Relaxed structures: Fm-3m Cs2PtCl6(111) on Fm-3m SrF2(111)

1 cell of Cs2PtCl6(111) on 3 of SrF2(111), with [1-10] along [1-21]; the film is strained by −1.5% and −1.5% in the plane and +1.1% along its normal. The learned potential PET-MAD placed the film on the substrate, for up to three pairs of terminations. DFT then relaxed up to 6 Å on each side of the interface, with the rest of the substrate held and the rest of the film rigid, and the same atoms of each slab alone.

The interface (24 Cl, 8 Cs, 36 F, 4 Pt and 18 Sr atoms), relaxed in r2SCAN+rVV10:
90
Lattice="0 7.0715 0 -6.1241 -3.5358 0 0 0 56" pbc="T T F"
F -6.12 -3.534 7.23
F -4.078 0.002 7.23
F -2.037 3.538 7.23
Sr -6.122 1.178 8.045
Sr -2.039 1.178 8.045
Sr -4.081 4.714 8.045
F -6.12 -1.179 8.884
F -4.079 2.357 8.884
F -2.038 5.893 8.884
F -4.081 -2.356 10.522
F -6.123 1.18 10.522
F -2.04 1.18 10.522
Sr -2.043 -1.178 11.361
Sr -4.085 2.357 11.361
Sr -0.002 2.357 11.361
F -4.083 0 12.198
F 0 0 12.198
F -2.041 3.536 12.198
F -2.041 -1.179 13.865
F -4.083 2.357 13.865
F 0 2.357 13.865
Sr -4.083 0 14.698
Sr 0 0 14.698
Sr -2.041 3.536 14.698
F -4.083 -2.357 15.531
F -2.041 1.179 15.531
F 0 4.714 15.531
F -4.083 0 17.198
F 0 0 17.198
F -2.041 3.536 17.198
Sr -4.083 -2.357 18.032
Sr -2.041 1.179 18.032
Sr 0 4.714 18.032
F -2.041 -1.179 18.865
F -4.083 2.357 18.865
F 0 2.357 18.865
F -4.083 -2.357 20.532
F -2.041 1.179 20.532
F 0 4.714 20.532
Sr -2.042 -1.176 21.359
Sr -4.08 2.356 21.359
Sr -0.003 2.355 21.358
F -4.095 -0.003 22.202
F -6.117 3.525 22.202
F -2.037 3.546 22.203
F -2.062 -1.152 23.838
F -0.015 2.323 23.838
F -4.047 2.358 23.838
Sr -4.115 -0.017 24.669
Sr -6.095 3.514 24.668
Sr -2.038 3.568 24.672
F 0 4.713 25.33
F -2.042 1.175 25.514
F -4.083 4.711 25.504
Cl -5.168 -0.504 28.109
Cl -5.179 2.8 28.118
Cl -1.911 4.671 28.113
Cs -2.045 1.14 28.294
Pt -0.003 4.677 29.463
Cl -4.25 1.146 30.866
Cl -0.936 3.046 30.864
Cl -0.948 6.298 30.869
Cs -4.086 4.676 30.974
Cs -0.003 4.673 33.911
Cl -5.986 -2.398 34.038
Cl -3.136 -0.753 34.038
Cl -3.135 3.03 34.039
Pt -4.087 4.674 35.401
Cl -5.036 -0.752 36.762
Cl -5.034 3.027 36.762
Cl -2.187 4.673 36.762
Cs -2.046 1.137 36.89
Cs -4.086 4.673 39.834
Cl -1.093 -0.506 39.963
Cl -3.944 1.137 39.962
Cl -1.095 2.783 39.962
Pt -2.045 1.138 41.324
Cl -2.993 -0.509 42.686
Cl -0.145 1.137 42.686
Cl -2.995 2.783 42.686
Cs -0.005 4.673 42.814
Cs -2.038 1.14 45.748
Cl -5.173 -0.506 45.914
Cl -5.175 2.786 45.913
Cl -1.902 4.673 45.914
Pt -0.001 4.675 47.277
Cl -4.218 1.139 48.632
Cl -0.956 3.024 48.628
Cl -0.956 6.326 48.627
Cs -4.086 4.676 48.724

The strained slab of Fm-3m Cs2PtCl6(111) alone (24 Cl, 8 Cs and 4 Pt atoms), relaxed in r2SCAN+rVV10:
36
Lattice="0 7.0715 0 -6.1241 -3.5358 0 0 0 34.56" pbc="T T F"
Cs -2.042 1.137 6.945
Cl -5.172 -0.512 7.031
Cl -5.173 2.788 7.032
Cl -1.906 4.673 7.031
Pt -0.002 4.674 8.378
Cl -4.222 1.138 9.74
Cl -0.953 3.025 9.739
Cl -0.953 6.322 9.74
Cs -4.084 4.673 9.897
Cs -0.001 4.668 12.826
Cl -5.984 -2.404 12.953
Cl -3.134 -0.759 12.954
Cl -3.133 3.024 12.955
Pt -4.084 4.668 14.316
Cl -5.034 -0.758 15.678
Cl -5.032 3.021 15.678
Cl -2.184 4.667 15.678
Cs -2.044 1.132 15.806
Cs -4.084 4.668 18.75
Cl -1.091 -0.512 18.878
Cl -3.942 1.132 18.877
Cl -1.093 2.777 18.877
Pt -2.043 1.133 20.24
Cl -2.99 -0.514 21.601
Cl -0.143 1.132 21.601
Cl -2.993 2.778 21.602
Cs -0.002 4.668 21.73
Cs -2.035 1.135 24.663
Cl -5.171 -0.512 24.83
Cl -5.173 2.78 24.828
Cl -1.899 4.668 24.829
Pt -6.122 1.134 26.192
Cl -4.216 1.133 27.547
Cl -0.954 3.019 27.544
Cl -0.953 6.321 27.543
Cs -4.084 4.67 27.639
